Relaxed point defects in SbK3Se3 (P213)

Each is one defect in a periodic cell, named by the atoms that it adds and removes. Nearby atoms may have rearranged, and its site needn't be the most stable one. Unless it was free, the lattice is the bulk crystal's, which may come from another functional.

Se in place of one K atom (K23Sb8Se25, charge +2, atomic moments summing to 0.6 μB), loosely relaxed in r2SCAN+rVV10:
56
Lattice="9.7107 9.7107 0 9.7107 0 -9.7107 0 9.7107 -9.7107" pbc="T T T"
Se 9.123 10.266 -18.238
Sb 16.532 17.412 -17.211
Se 16.036 14.917 -17.043
Sb 12.353 12.41 -16.776
Se 9.824 11.969 -16.248
K 10.486 8.983 -15.227
K 18.849 15.228 -15.225
Se 7.301 8.32 -14.788
Se 12.118 15.851 -14.277
K 14.026 9.066 -13.914
K 15.278 15.21 -13.874
K 13.945 18.792 -13.911
Se 15.07 12.01 -13.048
K 11.451 12.82 -12.792
Sb 17.569 11.871 -12.614
Sb 7.552 11.771 -12.418
Se 8.439 4.594 -12.211
Se 8.388 14.212 -12.216
Se 11.133 9.442 -12.111
Sb 11.846 6.971 -11.856
Sb 11.834 16.677 -11.85
K 8.024 8.067 -11.396
Se 4.557 7.262 -11.102
Se 14.298 7.26 -11.119
K 15.242 13.971 -10.354
K 3.961 10.408 -10.329
K 13.819 10.351 -10.343
K 5.535 13.977 -10.344
Se 17.073 11.003 -10.073
Se 7.248 11.115 -9.957
Se 12.256 3.582 -9.419
Se 12.197 13.206 -9.411
K 9.109 4.175 -9.137
K 10.303 10.348 -9.083
K 9.056 13.909 -9.067
Se 9.309 17.411 -8.512
Se 9.474 7.28 -8.363
K 3.267 6.6 -8.013
K 12.87 6.607 -8.023
Sb 7.02 7.541 -7.647
Se 6.3 5.086 -7.338
Se 13.168 10.011 -7.226
Se 3.552 10.058 -7.168
Sb 12.467 12.481 -6.944
K 6.627 11.382 -6.621
K 6.45 1.732 -6.444
Se 9.998 12.182 -6.245
K 10.428 8.99 -5.582
K 9.111 5.399 -5.54
Se 7.296 8.29 -5.205
Se 2.447 6.264 -4.615
K 5.567 5.508 -4.197
Se 5.099 2.395 -3.408
K 1.823 3.18 -3.169
Se 11.027 9.363 -2.397
K 7.977 7.927 -1.921

Se in place of one K atom (K23Sb8Se25, charge -2, atomic moments summing to 0.6 μB), loosely relaxed in r2SCAN+rVV10:
56
Lattice="9.7107 9.7107 0 9.7107 0 -9.7107 0 9.7107 -9.7107" pbc="T T T"
K 10.325 10.376 -18.801
Sb 16.688 17.315 -17.38
Se 15.977 14.866 -16.929
Sb 12.451 12.48 -16.696
Se 9.979 12.254 -15.988
K 10.366 9.101 -15.221
K 18.794 15.294 -15.163
Se 7.227 8.439 -14.982
Se 12.11 16.029 -14.293
K 13.994 9.107 -13.926
K 13.964 18.799 -13.838
K 15.379 15.418 -13.655
Se 14.84 12.178 -13.198
K 11.464 12.953 -12.886
Sb 17.271 11.601 -12.533
Se 8.498 4.272 -12.303
Sb 7.593 11.78 -12.32
Se 11.217 9.61 -12.172
Se 8.349 14.244 -12.135
Sb 11.467 16.813 -11.908
Sb 11.698 7.115 -11.831
Se 4.122 7.149 -10.996
Se 14.172 7.249 -11.049
Se 7.462 6.999 -10.838
K 4.228 10.323 -10.375
K 13.884 10.414 -10.389
K 15.286 13.998 -10.385
K 5.506 14.003 -10.305
Se 17.009 11.057 -10.008
Se 7.258 11.253 -9.837
Se 12.212 3.451 -9.455
Se 12.181 13.164 -9.479
K 10.251 10.221 -9.159
K 9.084 4.284 -9.144
K 9.054 13.922 -8.995
Sb 7.314 7.45 -8.302
Se 9.474 17.046 -8.314
Se 9.843 7.229 -8.033
K 3.168 6.533 -7.889
K 12.961 6.546 -7.934
Se 6.33 5.201 -7.377
Se 3.418 10.008 -7.235
Se 13.184 10.016 -7.221
Sb 12.46 12.472 -7.022
K 6.546 1.827 -6.573
K 6.59 11.266 -6.538
Se 10.017 12.254 -6.27
K 10.363 9.142 -5.467
K 9.024 5.6 -5.396
Se 7.293 8.443 -4.939
Se 2.387 6.32 -4.568
K 5.582 5.657 -4.193
Se 5.165 2.443 -3.435
K 1.858 3.201 -3.207
Se 11.106 9.662 -2.416
K 7.954 7.994 -1.708

K in place of one Se atom (K25Sb8Se23, charge +1), relaxed in r2SCAN+rVV10:
56
Lattice="9.7107 9.7107 0 9.7107 0 -9.7107 0 9.7107 -9.7107" pbc="T T T"
K 10.478 10.318 -18.897
Sb 16.827 17.511 -17.477
Se 16.009 15.122 -17.043
Sb 12.419 12.303 -16.57
K 10.675 8.746 -15.394
K 8.985 11.889 -15.262
K 18.807 15.269 -15.258
Se 7.453 8.75 -15.069
Se 12.21 15.923 -14.304
K 13.998 18.733 -14.032
K 13.996 9.086 -13.944
K 15.306 15.21 -13.908
Se 14.956 12.082 -13.074
K 11.787 12.94 -12.676
Sb 17.405 11.854 -12.36
Se 8.502 13.887 -12.444
Se 11.136 9.479 -12.256
Sb 7.382 11.555 -12.324
Se 8.358 4.635 -12.226
Sb 11.841 6.996 -11.855
Sb 11.877 16.669 -11.855
K 8.035 8.014 -11.455
Se 4.63 7.25 -11.142
Se 14.295 7.259 -11.112
K 4.108 10.368 -10.38
K 13.926 10.367 -10.363
K 5.424 13.934 -10.265
K 15.277 13.988 -10.25
Se 17.114 11.197 -9.857
Se 7.184 11.119 -9.835
Se 12.205 13.205 -9.383
Se 12.165 3.426 -9.342
K 9.15 4.321 -9.181
K 10.262 10.391 -9.232
K 9.005 13.926 -9.164
Se 9.561 17.025 -8.447
Se 9.384 7.415 -8.348
K 3.254 6.54 -8.025
K 12.867 6.484 -7.99
Sb 6.945 7.478 -7.552
Se 3.518 9.841 -7.282
Se 12.893 9.921 -7.304
Se 6.566 4.92 -7.175
Sb 12.268 12.419 -6.929
K 5.899 1.735 -6.792
K 6.332 11.519 -6.565
Se 9.797 12.216 -6.341
K 10.304 9.128 -5.565
K 9.234 5.764 -5.442
Se 7.236 8.304 -5.131
Se 2.472 6.128 -4.554
K 5.62 5.477 -4.114
Se 5.014 2.373 -3.426
K 1.692 3.138 -3.121
Se 11.141 9.397 -2.479
K 8.035 8.115 -1.733

K in place of one Se atom (K25Sb8Se23, charge +3), relaxed in r2SCAN+rVV10:
56
Lattice="9.7107 9.7107 0 9.7107 0 -9.7107 0 9.7107 -9.7107" pbc="T T T"
K 10.325 10.349 -18.898
Sb 16.607 17.34 -17.425
Se 15.811 14.791 -17.015
Sb 13.086 13.225 -16.615
Se 12.642 10.709 -16.473
K 10.569 8.365 -15.478
K 18.734 15.079 -15.304
Se 7.367 8.531 -15.055
K 9.689 11.323 -14.646
Se 12.19 15.878 -14.357
K 13.991 9.117 -13.971
K 13.953 18.778 -13.968
K 15.358 15.355 -13.833
Se 14.958 12.152 -13.183
K 11.883 13.046 -12.532
Se 8.514 13.642 -12.548
Se 11.088 9.417 -12.353
Sb 17.389 11.872 -12.402
Sb 7.224 11.409 -12.316
Se 8.403 4.627 -12.224
Sb 11.851 6.943 -11.955
Sb 11.82 16.637 -11.853
K 8.029 7.969 -11.412
Se 14.295 7.304 -11.216
Se 4.534 7.283 -11.082
K 13.919 10.41 -10.408
K 5.482 14.014 -10.393
K 15.246 13.985 -10.325
K 4.006 10.38 -10.159
Se 17.052 11.212 -9.904
Se 7.111 11.073 -9.797
Se 12.192 13.183 -9.397
K 10.289 10.37 -9.261
Se 12.172 3.819 -9.208
K 9 4.332 -9.157
K 8.988 13.799 -9.245
Se 9.292 16.94 -8.531
Se 9.395 7.389 -8.356
K 12.811 6.931 -8.185
K 3.339 6.325 -8.012
Sb 6.954 7.565 -7.595
Se 6.407 5.052 -7.28
Se 13.057 9.992 -7.279
Sb 12.339 12.438 -6.944
K 6.099 1.829 -6.604
K 6.695 11.367 -6.468
Se 9.875 12.125 -6.366
K 10.375 9.047 -5.586
K 9.147 5.663 -5.485
Se 7.248 8.302 -5.149
Se 2.509 6.016 -4.628
K 5.645 5.447 -4.16
Se 4.871 2.383 -3.291
K 1.626 3.064 -3.279
Se 11.093 9.363 -2.434
K 7.939 8.168 -1.816

K in place of one Se atom (K25Sb8Se23, charge +2, atomic moments summing to 0.5 μB), relaxed in r2SCAN+rVV10:
56
Lattice="9.7107 9.7107 0 9.7107 0 -9.7107 0 9.7107 -9.7107" pbc="T T T"
K 10.284 10.367 -18.888
Sb 16.749 17.456 -17.464
Se 15.924 15.048 -17.045
Se 12.685 10.156 -16.698
Sb 12.776 12.707 -16.642
K 10.527 8.262 -15.356
K 18.743 15.081 -15.338
Se 7.402 8.665 -15.05
K 9.813 11.29 -14.677
Se 12.147 16.014 -14.284
K 13.974 18.814 -13.972
K 13.997 9.075 -13.945
K 15.298 15.375 -13.902
Se 14.884 12.161 -13.202
Se 8.568 13.66 -12.578
K 11.878 13.207 -12.505
Sb 17.33 11.902 -12.449
Se 8.333 4.664 -12.271
Se 11.113 9.386 -12.301
Sb 7.273 11.435 -12.335
Sb 11.871 6.91 -11.884
Sb 11.816 16.766 -11.827
K 8.017 7.99 -11.429
Se 14.311 7.278 -11.15
Se 4.563 7.32 -11.088
K 13.878 10.403 -10.408
K 5.402 13.958 -10.293
K 15.219 14.021 -10.329
K 4.023 10.386 -10.199
Se 17.006 11.24 -9.962
Se 7.144 11.116 -9.808
Se 12.198 13.211 -9.356
Se 12.076 3.584 -9.299
K 8.984 4.352 -9.207
K 10.288 10.381 -9.24
K 8.988 13.874 -9.246
Se 9.465 16.983 -8.513
Se 9.41 7.396 -8.358
K 12.856 6.733 -8.053
K 3.286 6.468 -8.013
Sb 6.968 7.596 -7.587
Se 6.39 5.088 -7.286
Se 13.039 9.966 -7.293
Sb 12.326 12.414 -6.917
K 6.097 1.836 -6.648
K 6.587 11.428 -6.519
Se 9.854 12.118 -6.355
K 10.384 9.058 -5.565
K 9.189 5.622 -5.548
Se 7.275 8.315 -5.135
Se 2.544 5.96 -4.548
K 5.698 5.467 -4.131
Se 4.929 2.416 -3.325
K 1.625 3.066 -3.188
Se 11.102 9.492 -2.432
K 7.978 8.189 -1.774

K in place of one Sb atom (K25Sb7Se24, charge -2), relaxed in r2SCAN+rVV10:
56
Lattice="9.7107 9.7107 0 9.7107 0 -9.7107 0 9.7107 -9.7107" pbc="T T T"
K 10.527 10.519 -18.616
Sb 16.617 17.263 -17.264
Se 15.911 14.775 -16.994
K 12.763 12.746 -16.383
Se 9.662 12.148 -15.764
K 10.467 9.098 -15.279
K 18.816 15.178 -15.176
Se 7.27 8.25 -14.813
Se 12.141 15.914 -14.372
K 13.925 9.031 -13.973
K 13.96 18.81 -13.954
K 15.281 15.281 -13.855
Se 14.765 12.146 -13.22
K 11.248 12.772 -12.891
Sb 7.682 11.868 -12.538
Sb 17.261 11.875 -12.536
Se 8.262 4.609 -12.157
Se 11.133 9.403 -12.094
Se 8.326 14.354 -12.132
Sb 11.869 16.606 -11.879
Sb 11.858 6.895 -11.739
K 8.047 8.036 -11.388
Se 4.604 7.258 -11.17
Se 14.346 7.289 -11.104
K 13.871 10.409 -10.445
K 5.449 13.918 -10.394
K 4.143 10.455 -10.327
K 15.184 13.959 -10.316
Se 17.043 11.102 -10.092
Se 7.324 11.117 -10.038
Se 12.154 3.663 -9.769
Se 12.138 13.164 -9.45
K 10.317 10.317 -9.107
K 9.103 4.14 -8.967
K 8.976 13.865 -9.015
Se 9.399 7.326 -8.311
Se 9.351 17.039 -8.326
K 12.767 6.531 -8.179
K 3.108 6.613 -8.007
Sb 6.893 7.684 -7.555
Se 6.135 5.228 -7.317
Se 3.681 9.642 -7.273
Se 13.163 9.99 -7.283
Sb 12.452 12.454 -6.984
K 6.543 11.248 -6.653
K 6.625 1.707 -6.6
Se 9.993 12.139 -6.254
K 10.416 8.976 -5.559
K 9.034 5.448 -5.509
Se 7.3 8.318 -5.068
Se 2.384 6.147 -4.487
K 5.545 5.551 -4.161
Se 5.222 2.386 -3.572
K 1.715 3.117 -3.096
Se 11.108 9.344 -2.38
K 8.026 8.022 -1.691

K in place of one Sb atom (K25Sb7Se24, charge -1, atomic moments summing to 0.6 μB), relaxed in r2SCAN+rVV10:
56
Lattice="9.7107 9.7107 0 9.7107 0 -9.7107 0 9.7107 -9.7107" pbc="T T T"
K 10.474 10.477 -18.675
Sb 16.625 17.256 -17.268
Se 15.909 14.769 -16.988
K 12.876 12.873 -16.284
Se 9.769 12.117 -15.812
K 10.447 9.04 -15.271
K 18.812 15.17 -15.183
Se 7.268 8.264 -14.822
Se 12.148 15.91 -14.377
K 13.927 9.056 -13.975
K 13.952 18.805 -13.964
K 15.296 15.295 -13.84
Se 14.759 12.153 -13.227
K 11.263 12.788 -12.836
Sb 7.639 11.865 -12.52
Sb 17.253 11.872 -12.53
Se 8.279 4.598 -12.157
Se 11.116 9.381 -12.096
Se 8.316 14.337 -12.139
Sb 11.86 16.605 -11.883
Sb 11.86 6.904 -11.781
K 8.021 8.018 -11.416
Se 4.59 7.258 -11.154
Se 14.334 7.284 -11.119
K 4.146 10.447 -10.388
K 13.871 10.41 -10.443
K 5.444 13.926 -10.373
K 15.177 13.952 -10.323
Se 7.318 11.103 -10.052
Se 17.03 11.097 -10.087
Se 12.133 3.637 -9.678
Se 12.139 13.167 -9.447
K 10.319 10.323 -9.104
K 9.054 4.139 -8.98
K 8.985 13.867 -9.016
Se 9.352 7.328 -8.325
Se 9.359 17.029 -8.329
K 12.794 6.597 -8.166
K 3.113 6.613 -8.021
Sb 6.89 7.637 -7.538
Se 6.155 5.185 -7.304
Se 3.646 9.745 -7.301
Se 13.164 9.983 -7.288
Sb 12.45 12.446 -6.985
K 6.633 1.68 -6.589
K 6.613 11.272 -6.625
Se 9.993 12.136 -6.25
K 10.415 8.983 -5.556
K 9.06 5.434 -5.505
Se 7.293 8.306 -5.075
Se 2.398 6.166 -4.526
K 5.547 5.548 -4.155
Se 5.187 2.395 -3.557
K 1.7 3.13 -3.092
Se 11.105 9.345 -2.391
K 8.025 8.018 -1.69

Sb in place of one K atom (K23Sb9Se24, charge +2), loosely relaxed in r2SCAN+rVV10:
56
Lattice="9.7107 9.7107 0 9.7107 0 -9.7107 0 9.7107 -9.7107" pbc="T T T"
Sb 10.157 10.213 -18.91
Sb 16.544 17.584 -17.252
Se 16.022 15.089 -17.134
Sb 12.278 12.346 -16.744
Se 9.766 11.938 -16.281
K 18.771 15.269 -15.21
K 10.343 9.014 -15.137
Se 7.199 8.38 -14.787
Se 11.979 16.011 -14.088
K 13.921 9.083 -13.972
K 15.192 15.218 -13.911
K 13.873 18.785 -13.841
Se 15.034 12.005 -13.062
K 11.383 12.811 -12.76
Sb 17.53 11.854 -12.561
Sb 7.538 11.785 -12.394
Se 8.362 4.603 -12.195
Se 8.31 14.237 -12.18
Se 11.156 9.499 -12.065
Sb 11.791 7.011 -11.83
Sb 11.811 16.57 -11.599
K 8.049 8.067 -11.332
Se 14.247 7.24 -11.093
Se 4.557 7.219 -11.036
K 4.196 10.356 -10.364
K 13.955 10.354 -10.303
K 5.419 13.934 -10.322
K 15.245 13.922 -10.332
Se 17.349 10.975 -10.012
Se 7.294 11.152 -9.908
Se 12.052 3.291 -9.504
Se 12.2 13.174 -9.406
K 9.003 4.25 -9.079
K 9.064 13.962 -9.052
K 10.324 10.354 -9.041
Se 9.381 17.41 -8.414
Se 9.48 7.313 -8.248
K 12.786 6.575 -8.045
K 3.235 6.505 -7.913
Sb 7 7.56 -7.596
Se 6.265 5.102 -7.306
Se 3.232 9.886 -7.341
Se 13.132 9.995 -7.175
Sb 12.439 12.473 -6.931
K 6.541 11.335 -6.602
K 6.421 1.8 -6.416
Se 9.968 12.223 -6.225
K 9.072 5.367 -5.504
K 10.336 9.073 -5.441
Se 7.226 8.295 -5.138
Se 2.372 6.296 -4.585
K 5.499 5.514 -4.176
Se 5.069 2.39 -3.378
K 1.767 3.256 -3.192
Se 10.951 9.393 -2.069
K 7.856 7.847 -1.834

Sb in place of one K atom (K23Sb9Se24, charge +1, atomic moments summing to 0.5 μB), loosely relaxed in r2SCAN+rVV10:
56
Lattice="9.7107 9.7107 0 9.7107 0 -9.7107 0 9.7107 -9.7107" pbc="T T T"
Sb 16.524 17.489 -17.315
Se 16.005 15.003 -17.092
Sb 12.379 12.426 -16.708
Se 9.934 12.098 -15.987
K 10.451 9.076 -15.221
K 18.774 15.279 -15.175
Se 7.262 8.411 -14.885
Se 11.999 16.065 -14.144
K 13.95 9.101 -13.85
K 15.207 15.295 -13.9
K 13.931 18.808 -13.88
Se 14.802 12.16 -13.151
K 11.372 12.792 -12.87
Sb 17.288 11.881 -12.532
Sb 7.535 11.797 -12.411
Se 8.293 4.626 -12.157
Se 8.293 14.254 -12.154
Se 11.078 9.433 -12.068
Sb 11.774 6.967 -11.821
Sb 11.815 16.543 -11.647
K 8.022 8.013 -11.359
Se 4.542 7.273 -11.05
Se 14.221 7.227 -11.049
K 4.155 10.377 -10.27
K 13.875 10.389 -10.345
K 5.428 13.91 -10.321
K 15.218 13.939 -10.327
Se 17.133 10.993 -10.097
Se 7.286 11.1 -9.942
Se 12.133 3.335 -9.486
Se 12.183 13.211 -9.412
Sb 0.7 9.882 -9.284
K 9.048 4.045 -9.037
K 10.328 10.339 -9.04
K 9.054 13.9 -9.042
Se 9.428 17.276 -8.475
Se 9.443 7.26 -8.3
K 12.75 6.514 -8.021
K 3.232 6.617 -7.926
Sb 6.979 7.555 -7.6
Se 6.232 5.101 -7.302
Se 13.156 10.005 -7.195
Se 3.537 10.017 -7.139
Sb 12.475 12.493 -6.942
K 6.554 1.779 -6.51
K 6.569 11.419 -6.545
Se 10.012 12.238 -6.202
K 9.052 5.417 -5.488
K 10.334 9.079 -5.508
Se 7.234 8.292 -5.141
Se 2.377 6.28 -4.582
K 5.49 5.506 -4.168
Se 5.065 2.382 -3.407
K 1.682 3.255 -3.1
Se 10.854 9.351 -2.121
K 7.78 7.89 -1.813

One K vacancy (K47Sb16Se48, charge -1), relaxed in r2SCAN+rVV10:
111
Lattice="9.7107 -9.7107 -9.7107 9.7107 9.7107 -9.7107 9.7107 -9.7107 9.7107" pbc="T T T"
K 16.276 1.706 -16.265
K 18.813 -4.242 -15.153
Se 16.975 -1.381 -14.854
Se 21.845 -3.471 -14.251
K 15.281 -4.144 -13.883
K 13.96 -0.615 -13.938
Se 14.847 2.419 -13.17
Se 18.052 -5.117 -12.128
Sb 11.831 -2.73 -11.824
Sb 21.552 -2.726 -11.802
K 17.723 -1.695 -11.428
Se 14.288 -2.447 -11.089
K 13.895 -9.008 -10.404
K 13.88 0.694 -10.383
K 15.188 -5.481 -10.324
Se 17.029 -8.319 -9.984
Se 17.017 1.402 -9.983
Se 26.666 -8.187 -9.868
Se 12.141 -6.257 -9.447
Se 21.868 -6.241 -9.429
Se 12.175 3.464 -9.425
K 10.235 -9.184 -9.187
K 20.056 -9.084 -9.088
K 10.332 0.637 -9.086
K 9.018 -5.525 -9.01
K 18.726 -5.55 -8.993
Se 19.16 -2.413 -8.355
Se 9.439 -2.39 -8.32
Se 9.554 7.247 -8.189
K 12.867 -3.164 -7.978
K 22.553 -3.136 -7.985
Sb 16.674 -2.129 -7.684
Sb 16.687 -11.821 -7.589
Se 13.164 -9.444 -7.28
Se 15.948 -4.584 -7.29
Se 22.884 -9.421 -7.244
Se 13.189 0.285 -7.24
Sb 12.431 -6.987 -6.991
Sb 22.159 -6.959 -6.969
Sb 12.452 2.741 -6.964
K 16.254 -7.973 -6.553
K 16.265 1.734 -6.52
Se 9.974 -7.278 -6.259
Se 19.703 -7.236 -6.232
Se 9.991 2.45 -6.243
K 10.428 -0.691 -5.551
K 18.803 -13.934 -5.462
K 10.41 -10.4 -5.528
K 20.111 -10.378 -5.539
K 9.097 -4.23 -5.482
K 18.784 -4.179 -5.454
K 20.075 -0.672 -5.516
Se 16.935 -1.347 -5.266
Se 16.97 -11.086 -5.134
Se 7.294 -1.365 -5.121
Se 21.837 -13.165 -4.573
Se 12.13 -3.468 -4.587
Se 21.82 -3.426 -4.569
K 13.939 -10.321 -4.234
K 4.27 -0.604 -4.247
K 13.968 -0.633 -4.184
K 15.274 -13.881 -4.139
K 5.537 -4.136 -4.147
K 15.323 -4.095 -4.097
Se 14.834 -7.288 -3.473
Se 5.172 2.427 -3.475
Se 14.852 2.402 -3.431
K 11.443 -6.55 -3.169
K 21.15 -6.516 -3.155
K 21.124 -16.261 -3.147
K 11.436 3.134 -3.139
Sb 17.291 -7.679 -2.747
Sb 7.596 -7.585 -2.734
Sb 7.621 2.134 -2.729
Sb 17.298 2.085 -2.632
Se 18.068 -5.26 -2.485
Se 18.037 -14.85 -2.445
Se 11.101 -9.98 -2.393
Se 20.821 -9.978 -2.402
Se 8.329 -5.13 -2.45
Se 11.068 -0.257 -2.416
Sb 11.738 -2.744 -2.131
Sb 21.5 -2.627 -2.125
K 17.722 -11.425 -1.696
K 7.993 -1.695 -1.698
Se 14.3 -12.125 -1.368
Se 14.156 -2.482 -1.351
Se 4.566 -2.442 -1.385
K 13.87 -8.991 -0.695
K 13.906 0.657 -0.675
K 15.176 -15.151 -0.608
K 5.481 -5.46 -0.618
K 15.236 -5.452 -0.636
Se 17.005 -8.352 -0.261
Se 12.179 -6.231 0.28
K 10.334 -9.086 0.633
K 9.036 -5.537 0.691
K 18.744 -5.514 0.655
Se 9.438 -2.399 1.4
K 12.899 -3.152 1.729
K 3.155 -3.143 1.703
Sb 16.694 -11.798 2.131
Sb 16.789 -2.122 2.08
Se 15.947 -14.247 2.424
Se 13.178 -9.425 2.446
Se 6.25 -4.57 2.416
Se 15.989 -4.566 2.4
Sb 12.456 -6.964 2.737
K 16.284 -7.982 3.131
Se 9.995 -7.241 3.461
Se 11.234 -9.862 7.243
